Relaxed structures from a DFT study of Zr on Mg's site in MgO (Fm-3m)

They can include metastable forms and reference structures, such as a clean host or a free molecule. Learned potentials proposed many of the starting structures, and made any amorphous part.

A periodic cell (Mg79O80Zr, net moment 2 μB), relaxed in DD-r2SCAN (33.3% exact exchange):
160
Lattice="4.1658 8.3316 -8.3316 8.3316 8.3316 4.1658 8.3316 -8.3316 4.1658" pbc="T T T"
O 8.33 4.166 -6.248
Mg 4.164 6.239 -6.218
O 6.247 6.248 -6.248
Mg 8.335 6.25 -6.244
Mg 6.256 8.332 -6.218
O 8.341 8.332 -6.235
Mg 8.335 10.414 -6.244
Zr 12.496 0 -4.165
O 8.318 2.092 -4.167
Mg 10.374 2.122 -4.165
O 12.496 2.197 -4.165
Mg 4.163 4.161 -4.158
O 6.246 4.167 -4.164
Mg 8.322 4.173 -4.166
O 10.403 4.178 -4.166
Mg 12.496 4.197 -4.165
Mg 6.245 6.249 -4.158
O 8.328 6.249 -4.165
Mg 10.411 6.252 -4.165
O 12.496 6.253 -4.165
Mg 8.333 8.332 -4.159
O 10.415 8.332 -4.163
Mg 12.496 8.332 -4.165
O 8.328 10.415 -4.165
Mg 10.411 10.411 -4.165
O 12.496 10.41 -4.165
O 10.403 12.485 -4.166
Mg 12.496 12.467 -4.165
O 12.496 14.467 -4.165
O 4.163 6.232 -4.142
O 6.261 8.332 -4.143
Mg 6.247 0 -2.082
O 8.319 0 -2.073
Mg 10.403 0 -2.053
O 2.082 2.083 -2.081
Mg 4.169 2.081 -2.083
O 6.247 2.083 -2.082
Mg 8.326 2.081 -2.081
O 10.413 2.083 -2.083
Mg 12.495 2.093 -2.053
O 14.579 2.083 -2.082
O 4.164 4.161 -2.077
Mg 6.247 4.165 -2.082
O 8.331 4.161 -2.086
Mg 10.414 4.17 -2.08
O 12.496 4.177 -2.071
Mg 14.577 4.171 -2.079
O 16.662 4.166 -2.082
O 6.247 6.245 -2.082
Mg 8.331 6.242 -2.088
O 10.415 6.249 -2.086
O 14.578 6.25 -2.083
Mg 12.497 6.251 -2.079
O 8.335 8.332 -2.09
Mg 10.421 8.332 -2.087
O 12.501 8.332 -2.086
Mg 14.577 8.332 -2.088
Mg 8.331 10.421 -2.088
O 10.415 10.415 -2.086
Mg 12.497 10.412 -2.079
O 14.578 10.413 -2.083
Mg 10.414 12.493 -2.08
O 12.496 12.487 -2.071
Mg 14.577 12.493 -2.079
O 12.495 0 -1.905
O 10.413 -4.166 0.001
Mg 6.251 -2.086 0.001
O 8.329 -2.082 0
Mg 10.412 -2.083 0.008
O 2.195 0 0.002
Mg 4.195 0 0.003
O 6.25 0 0.004
Mg 8.325 0 0.006
O 10.395 0 0.023
Mg 2.12 2.122 0.002
O 4.177 2.092 0.003
Mg 6.251 2.086 0.001
O 8.329 2.082 0
Mg 10.412 2.083 0.008
O 12.494 2.099 0.023
Mg 14.576 2.083 0.008
Mg 4.173 4.173 0.002
O 6.249 4.167 0
Mg 8.331 4.161 -0.006
O 10.413 4.166 0.001
Mg 12.495 4.17 0.008
O 14.577 4.165 0.002
Mg 16.653 4.159 0
Mg 6.25 6.249 -0.006
O 8.332 6.232 -0.022
Mg 10.414 6.249 -0.006
O 12.497 6.25 0.002
Mg 14.576 6.245 0
O 16.649 6.24 -0.001
Mg 18.706 6.21 0
Mg 8.334 8.332 -0.049
O 10.432 8.332 -0.021
Mg 12.501 8.332 -0.004
O 14.577 8.332 -0.002
Mg 16.632 8.332 -0.001
O 18.631 8.332 0
Mg 10.414 10.414 -0.006
O 12.497 10.414 0.002
Mg 14.576 10.418 0
Mg 12.493 0 0.051
O 8.332 8.332 1.907
Mg 6.249 -4.161 2.081
O 8.33 -4.155 2.073
Mg 10.412 -4.162 2.082
O 6.249 -2.082 2.085
Mg 8.33 -2.08 2.081
O 10.411 -2.083 2.088
Mg 12.495 -2.09 2.09
Mg 6.249 0 2.089
O 8.325 0 2.088
Mg 10.405 0 2.089
O 12.491 0 2.091
Mg 14.579 0 2.084
O 6.249 2.082 2.085
Mg 8.33 2.081 2.081
O 10.411 2.083 2.088
Mg 12.495 2.09 2.09
O 14.579 2.087 2.084
Mg 6.249 4.161 2.081
O 8.33 4.155 2.073
Mg 10.412 4.162 2.082
O 12.496 4.171 2.088
Mg 14.579 4.167 2.084
O 16.662 4.171 2.079
O 6.248 6.248 2.084
Mg 8.331 6.239 2.055
O 10.414 6.249 2.085
O 14.579 6.249 2.084
O 18.744 6.249 2.083
Mg 12.501 6.251 2.083
Mg 16.657 6.251 2.085
Mg 10.424 8.332 2.055
O 12.507 8.332 2.075
O 14.565 0 4.145
O 16.664 2.1 4.144
O 10.423 -4.153 4.168
Mg 10.416 -2.08 4.167
O 12.498 -2.083 4.167
O 10.411 0 4.165
Mg 12.493 0 4.161
Mg 10.416 2.08 4.167
O 12.498 2.083 4.167
Mg 14.582 2.083 4.159
O 10.423 4.154 4.168
Mg 12.505 4.159 4.168
O 14.581 4.165 4.166
Mg 16.663 4.171 4.16
Mg 10.452 6.21 4.167
O 12.509 6.24 4.169
Mg 12.492 -2.082 6.246
O 12.486 0 6.237
Mg 14.571 0 6.22
Mg 12.492 2.082 6.246
O 14.579 2.083 6.25
Mg 16.663 2.093 6.22

A periodic cell (Mg79O80Zr, charge +2), relaxed in r2SCAN:
160
Lattice="4.2038 8.4076 -8.4076 8.4076 8.4076 4.2038 8.4076 -8.4076 4.2038" pbc="T T T"
O 6.292 6.318 -6.318
Mg 4.203 6.237 -6.238
Mg 6.372 8.408 -6.238
O 8.405 2.098 -4.205
Mg 10.442 2.17 -4.204
O 2.101 4.204 -4.203
Mg 4.203 4.191 -4.19
O 6.301 4.206 -4.206
Mg 8.394 4.217 -4.203
O 10.513 4.207 -4.205
O 4.202 6.31 -4.201
Mg 6.309 6.3 -4.19
O 8.403 6.308 -4.208
Mg 10.509 6.314 -4.204
O 6.298 8.408 -4.203
Mg 8.42 8.408 -4.192
O 10.508 8.408 -4.205
O 8.403 10.507 -4.208
Mg 10.509 10.501 -4.204
O 10.513 12.609 -4.205
Mg 6.305 0 -2.102
O 8.406 0 -2.109
O 12.61 0 -2.117
O 2.089 2.09 -2.088
Mg 4.217 2.107 -2.106
O 6.305 2.102 -2.102
Mg 8.394 2.107 -2.097
O 10.522 2.09 -2.115
O 14.7 2.09 -2.114
O 4.201 4.202 -2.097
Mg 6.305 4.204 -2.102
O 8.409 4.202 -2.106
Mg 10.503 4.218 -2.098
O 12.61 4.207 -2.106
Mg 14.717 4.218 -2.095
O 6.305 6.306 -2.102
Mg 8.408 6.304 -2.108
O 10.508 6.307 -2.103
Mg 12.611 6.314 -2.101
O 14.711 6.307 -2.1
Mg 6.305 8.408 -2.102
O 8.406 8.408 -2.107
Mg 10.514 8.408 -2.109
O 12.609 8.408 -2.101
Mg 14.705 8.408 -2.107
O 16.814 8.408 -2.096
Mg 8.408 10.511 -2.108
O 10.508 10.509 -2.103
Mg 12.611 10.501 -2.101
O 14.711 10.509 -2.1
Mg 10.503 12.597 -2.098
O 12.61 12.609 -2.106
Mg 14.717 12.597 -2.095
Mg 10.441 0 -2.035
Mg 12.61 2.17 -2.034
Mg 6.312 -2.104 0.001
O 8.411 -2.1 -0.003
Mg 10.503 -2.107 0.014
Zr -0.001 0 0
O 2.086 0 0.001
Mg 4.25 0 0.002
O 6.31 0 0
Mg 8.395 0 0.014
O 10.515 0 0.001
Mg 12.609 0 0.047
O 4.206 2.098 0.001
Mg 6.312 2.103 0.001
O 8.411 2.1 -0.003
Mg 10.503 2.107 0.014
O 12.61 2.098 0.003
Mg 14.717 2.107 0.014
Mg 2.169 2.17 0.001
Mg 4.216 4.217 0
O 6.309 4.206 0.003
Mg 8.407 4.191 -0.013
O 10.509 4.204 0
Mg 12.611 4.217 0.013
O 14.709 4.202 -0.002
Mg 16.802 4.191 0
Mg 18.849 6.237 0
Mg 6.301 6.3 -0.013
O 8.408 6.31 -0.002
Mg 10.515 6.301 -0.013
O 12.607 6.308 0.004
Mg 14.706 6.304 0
O 16.812 6.31 -0.001
Mg 8.409 8.408 -0.046
O 10.503 8.408 -0.001
Mg 12.622 8.408 -0.013
O 14.707 8.408 0.001
Mg 16.768 8.408 -0.001
O 18.932 8.408 0
Mg 10.515 10.514 -0.013
O 12.607 10.507 0.004
Mg 14.706 10.511 0
Mg 8.408 6.237 2.035
Mg 10.576 8.408 2.035
O 4.203 -4.204 2.102
Mg 6.301 -4.19 2.096
O 8.408 -4.201 2.107
Mg 10.515 -4.19 2.098
Mg 4.217 -2.107 2.109
O 6.307 -2.101 2.101
Mg 8.407 -2.093 2.102
O 10.51 -2.101 2.104
Mg 12.61 -2.104 2.109
O 4.204 0 2.097
Mg 6.313 0 2.107
O 8.408 0 2.101
Mg 10.504 0 2.11
O 12.612 0 2.108
Mg 4.217 2.107 2.109
O 6.307 2.101 2.101
Mg 8.407 2.093 2.102
O 10.51 2.101 2.104
Mg 12.61 2.104 2.109
O 14.713 2.102 2.102
O 4.203 4.204 2.102
Mg 6.301 4.19 2.096
O 8.408 4.201 2.107
Mg 10.515 4.19 2.098
O 12.609 4.206 2.106
Mg 14.713 4.204 2.102
O 16.817 4.206 2.098
O 6.318 6.318 2.115
O 10.496 6.318 2.115
Mg 12.624 6.3 2.098
O 14.713 6.306 2.102
Mg 16.801 6.3 2.106
O 18.929 6.318 2.089
O 8.407 8.408 2.117
O 12.612 8.408 2.109
O 8.407 -6.32 4.204
Mg 8.407 -4.155 4.204
O 10.504 -4.201 4.205
O 8.407 -2.096 4.204
Mg 10.509 -2.093 4.204
O 12.614 -2.1 4.208
Mg 8.407 0 4.204
O 10.51 0 4.206
Mg 12.597 0 4.193
O 14.72 0 4.203
O 8.407 2.096 4.204
Mg 10.509 2.093 4.204
O 12.614 2.1 4.208
Mg 14.709 2.107 4.191
O 16.816 2.098 4.202
Mg 8.407 4.155 4.204
O 10.504 4.201 4.205
Mg 12.624 4.191 4.204
O 14.717 4.202 4.206
Mg 16.815 4.217 4.191
Mg 10.576 6.237 4.205
O 8.407 6.32 4.204
O 12.613 6.31 4.205
Mg 14.646 0 6.239
Mg 16.815 2.17 6.239
Mg 12.597 -2.107 6.3
Mg 12.597 2.107 6.3
O 14.726 2.09 6.319

A periodic cell (Mg79O80Zr, charge +1, net moment 1 μB), relaxed in r2SCAN:
160
Lattice="4.2038 8.4076 -8.4076 8.4076 8.4076 4.2038 8.4076 -8.4076 4.2038" pbc="T T T"
O 8.406 4.204 -6.305
O 6.298 6.311 -6.31
Mg 8.418 6.305 -6.298
Mg 6.341 8.408 -6.267
O 8.417 8.408 -6.296
Mg 8.418 10.51 -6.298
Mg 4.202 6.265 -6.238
Zr 12.61 0 -4.203
O 8.392 2.107 -4.205
Mg 10.442 2.143 -4.204
O 12.61 2.107 -4.203
Mg 4.202 4.195 -4.191
O 6.3 4.207 -4.204
Mg 8.395 4.212 -4.203
O 10.51 4.202 -4.204
Mg 12.61 4.232 -4.203
O 4.2 6.3 -4.189
Mg 6.308 6.305 -4.191
O 8.406 6.305 -4.204
Mg 10.509 6.309 -4.202
O 12.61 6.305 -4.203
O 6.31 8.408 -4.193
Mg 8.416 8.408 -4.195
O 10.511 8.408 -4.201
Mg 12.61 8.408 -4.203
O 8.406 10.511 -4.204
Mg 10.509 10.506 -4.202
O 12.61 10.51 -4.203
O 10.51 12.614 -4.204
Mg 12.61 12.584 -4.203
O 12.61 14.708 -4.203
Mg 6.305 0 -2.101
O 8.396 0 -2.095
Mg 10.471 0 -2.064
O 2.095 2.097 -2.095
Mg 4.214 2.103 -2.105
O 6.305 2.103 -2.101
Mg 8.395 2.103 -2.097
O 10.514 2.097 -2.107
O 14.706 2.097 -2.106
O 4.201 4.2 -2.097
Mg 6.305 4.204 -2.101
O 8.408 4.2 -2.105
Mg 10.504 4.21 -2.099
O 12.609 4.201 -2.102
Mg 14.715 4.21 -2.097
O 16.814 4.204 -2.101
O 6.305 6.304 -2.101
Mg 8.408 6.303 -2.107
O 10.51 6.304 -2.104
Mg 12.611 6.309 -2.102
O 14.709 6.304 -2.103
O 8.41 8.408 -2.105
Mg 10.515 8.408 -2.107
O 12.612 8.408 -2.104
Mg 14.707 8.408 -2.108
Mg 8.408 10.513 -2.107
O 10.51 10.512 -2.104
Mg 12.611 10.506 -2.102
O 14.709 10.512 -2.103
Mg 10.504 12.605 -2.099
O 12.609 12.614 -2.102
Mg 14.715 12.605 -2.097
O 12.609 0 -2.012
Mg 12.609 2.143 -2.035
O 10.508 -4.204 0.001
Mg 6.31 -2.105 0.002
O 8.407 -2.103 0.001
Mg 10.501 -2.103 0.013
O 2.19 0 0.002
Mg 4.242 0 0.004
O 6.309 0 0.004
Mg 8.398 0 0.01
O 10.5 0 0.012
Mg 12.607 0 0.04
Mg 2.167 2.143 0.002
O 4.217 2.107 0.003
Mg 6.31 2.105 0.003
O 8.407 2.103 0.001
Mg 10.501 2.103 0.013
O 12.608 2.107 0.015
Mg 14.716 2.103 0.012
Mg 4.214 4.212 0.001
O 6.309 4.207 0.002
Mg 8.407 4.196 -0.011
O 10.508 4.204 0.001
Mg 12.61 4.212 0.012
O 14.708 4.2 0
Mg 16.802 4.196 0
Mg 6.301 6.305 -0.011
O 8.409 6.3 -0.013
Mg 10.515 6.305 -0.011
O 12.609 6.305 0.001
Mg 14.706 6.303 -0.001
O 16.8 6.3 -0.001
Mg 18.849 6.265 0
Mg 8.409 8.408 -0.038
O 10.517 8.408 -0.01
Mg 12.618 8.408 -0.008
O 14.708 8.408 -0.003
Mg 16.775 8.408 -0.002
O 18.827 8.408 0
Mg 10.515 10.51 -0.011
O 12.609 10.511 0.001
Mg 14.706 10.513 -0.001
Mg 8.407 6.265 2.036
O 8.407 8.408 2.014
Mg 6.302 -4.197 2.099
O 8.407 -4.206 2.104
Mg 10.512 -4.197 2.1
O 6.308 -2.104 2.105
Mg 8.406 -2.098 2.103
O 10.506 -2.104 2.106
Mg 12.609 -2.105 2.108
Mg 6.31 0 2.11
O 8.404 0 2.106
Mg 10.501 0 2.108
O 12.607 0 2.107
Mg 14.712 0 2.103
O 6.308 2.104 2.105
Mg 8.406 2.099 2.103
O 10.506 2.104 2.106
Mg 12.609 2.105 2.108
O 14.712 2.103 2.103
Mg 6.302 4.198 2.099
O 8.407 4.206 2.104
Mg 10.512 4.198 2.1
O 12.609 4.207 2.107
Mg 14.712 4.204 2.103
O 16.815 4.207 2.099
O 6.311 6.311 2.108
O 10.503 6.311 2.109
Mg 12.622 6.305 2.099
O 14.712 6.304 2.103
Mg 16.803 6.305 2.107
O 18.921 6.311 2.096
Mg 10.546 8.408 2.066
O 12.621 8.408 2.097
O 10.507 -4.206 4.206
Mg 10.508 -2.099 4.204
O 12.61 -2.103 4.205
O 10.506 0 4.203
Mg 12.601 0 4.197
O 14.706 0 4.194
Mg 10.508 2.099 4.204
O 12.61 2.103 4.205
Mg 14.708 2.103 4.193
O 16.816 2.108 4.19
O 10.507 4.206 4.206
Mg 12.622 4.196 4.205
O 14.716 4.2 4.206
Mg 16.814 4.212 4.193
Mg 10.575 6.265 4.206
O 12.624 6.3 4.207
Mg 16.815 2.143 6.24
Mg 12.599 -2.103 6.3
O 12.599 0 6.298
Mg 14.675 0 6.269
Mg 12.599 2.103 6.3
O 14.718 2.097 6.312

A periodic cell (Mg79O80Zr, net moment 2 μB), relaxed in r2SCAN:
160
Lattice="4.2038 8.4076 -8.4076 8.4076 8.4076 4.2038 8.4076 -8.4076 4.2038" pbc="T T T"
O 8.406 4.204 -6.305
Mg 4.202 6.296 -6.275
O 6.305 6.305 -6.304
Mg 8.41 6.307 -6.301
Mg 6.311 8.408 -6.276
O 8.416 8.408 -6.292
Mg 8.411 10.508 -6.301
Zr 12.61 0 -4.203
O 8.394 2.11 -4.205
Mg 10.47 2.14 -4.203
Mg 4.202 4.199 -4.196
O 6.303 4.204 -4.202
Mg 8.398 4.21 -4.204
O 10.499 4.215 -4.204
O 4.201 6.289 -4.18
Mg 6.302 6.306 -4.195
O 8.405 6.305 -4.202
Mg 10.506 6.309 -4.203
O 12.61 6.31 -4.203
O 6.318 8.408 -4.181
Mg 8.409 8.408 -4.197
O 10.51 8.408 -4.201
Mg 12.61 8.408 -4.203
O 8.405 10.51 -4.203
Mg 10.506 10.507 -4.203
O 12.61 10.505 -4.203
O 10.499 12.6 -4.204
Mg 12.61 12.581 -4.202
O 12.61 14.601 -4.199
Mg 6.304 0 -2.101
O 8.395 0 -2.092
Mg 10.5 0 -2.073
O 2.102 2.102 -2.1
Mg 4.207 2.1 -2.102
O 6.305 2.102 -2.101
Mg 8.402 2.1 -2.099
O 10.508 2.102 -2.102
Mg 12.609 2.108 -2.074
O 14.712 2.103 -2.101
O 4.202 4.199 -2.096
Mg 6.305 4.202 -2.101
O 8.407 4.199 -2.105
Mg 10.51 4.208 -2.099
O 12.61 4.213 -2.091
Mg 14.71 4.208 -2.098
O 16.814 4.204 -2.101
O 6.305 6.302 -2.101
Mg 8.407 6.299 -2.106
O 10.51 6.306 -2.105
Mg 12.611 6.308 -2.098
O 14.711 6.307 -2.102
O 8.411 8.408 -2.108
Mg 10.516 8.408 -2.106
O 12.615 8.408 -2.105
Mg 14.711 8.408 -2.107
Mg 8.407 10.517 -2.107
O 10.51 10.51 -2.105
Mg 12.611 10.507 -2.098
O 14.711 10.508 -2.102
Mg 10.509 12.608 -2.099
O 12.61 12.601 -2.09
Mg 14.71 12.607 -2.098
O 12.609 -0.004 -1.922
O 10.508 -4.204 0.001
Mg 6.308 -2.105 0.001
O 8.405 -2.101 0
Mg 10.507 -2.102 0.008
O 2.213 0 0.002
Mg 4.232 0 0.003
O 6.306 0 0.004
Mg 8.401 0 0.006
O 10.49 0 0.023
Mg 2.138 2.14 0.002
O 4.215 2.11 0.003
Mg 6.308 2.105 0.002
O 8.405 2.102 0
Mg 10.507 2.102 0.008
O 12.608 2.118 0.023
Mg 14.709 2.102 0.008
Mg 4.211 4.21 0.002
O 6.306 4.204 0
Mg 8.408 4.2 -0.005
O 10.508 4.204 0.001
Mg 12.609 4.208 0.007
O 14.711 4.203 0.002
Mg 16.806 4.197 0
Mg 6.307 6.306 -0.006
O 8.408 6.29 -0.021
Mg 10.509 6.306 -0.006
O 12.611 6.306 0.002
Mg 14.709 6.303 0
O 16.802 6.298 -0.001
Mg 18.878 6.268 0
Mg 8.41 8.408 -0.05
O 10.527 8.408 -0.021
Mg 12.615 8.408 -0.004
O 14.71 8.408 -0.003
Mg 16.784 8.408 -0.001
O 18.804 8.408 0
Mg 10.509 10.509 -0.006
O 12.612 10.509 0.002
Mg 14.709 10.513 0
Mg 12.607 0 0.051
O 8.408 8.412 1.924
Mg 6.306 -4.199 2.1
O 8.406 -4.193 2.092
Mg 10.507 -4.2 2.101
O 6.305 -2.101 2.104
Mg 8.406 -2.099 2.1
O 10.506 -2.102 2.107
Mg 12.609 -2.109 2.109
Mg 6.306 0 2.109
O 8.401 0 2.107
Mg 10.5 0 2.108
O 12.605 0 2.11
Mg 14.712 0 2.103
O 6.306 2.101 2.104
Mg 8.406 2.1 2.1
O 10.506 2.102 2.107
Mg 12.609 2.109 2.108
O 14.712 2.106 2.103
Mg 6.306 4.2 2.1
O 8.406 4.194 2.093
Mg 10.507 4.2 2.101
O 12.61 4.209 2.107
Mg 14.712 4.205 2.103
O 16.814 4.209 2.098
O 6.305 6.305 2.102
Mg 8.407 6.3 2.076
O 10.509 6.306 2.104
Mg 12.615 6.308 2.101
O 14.712 6.306 2.103
Mg 16.809 6.308 2.104
O 18.915 6.306 2.102
Mg 10.517 8.408 2.075
O 12.621 8.408 2.094
O 8.406 -6.194 4.201
Mg 8.406 -4.174 4.204
O 10.517 -4.192 4.206
Mg 10.511 -2.099 4.205
O 12.612 -2.102 4.205
O 10.506 0 4.202
Mg 12.607 0 4.199
O 14.699 0 4.183
Mg 10.511 2.099 4.205
O 12.612 2.103 4.204
Mg 14.715 2.102 4.197
O 16.816 2.119 4.181
O 10.517 4.193 4.206
Mg 12.618 4.197 4.206
O 14.713 4.204 4.204
Mg 16.815 4.209 4.198
Mg 10.546 6.268 4.205
O 12.622 6.297 4.207
Mg 12.606 -2.101 6.303
O 12.601 0 6.294
Mg 14.706 0 6.278
Mg 12.606 2.101 6.303
O 14.712 2.103 6.306
Mg 16.815 2.112 6.277
